Relaxed surfaces of Zr4N3O2 (R-3m)

Miller indices refer to the conventional cell with roughly a = 3.3 Å, c = 34.4 Å. A slab's termination, or an adsorbate's site, needn't be the most stable one. Unless it was free, the lattice is the bulk crystal's, which may come from another functional.

A (0001) slab (3 N, 2 O and 4 Zr atoms), relaxed in r2SCAN:
9
Lattice="3.2943 0 0 -1.6471 2.8529 0 0 0 24.697" pbc="T T F"
O 0 0 7.46
Zr 0 1.902 8.395
N 1.647 0.951 9.685
Zr 0 0 11.065
N 0 1.902 12.348
Zr 1.647 0.951 13.632
N 0 0 15.012
Zr 0 1.902 16.302
O 1.647 0.951 17.237
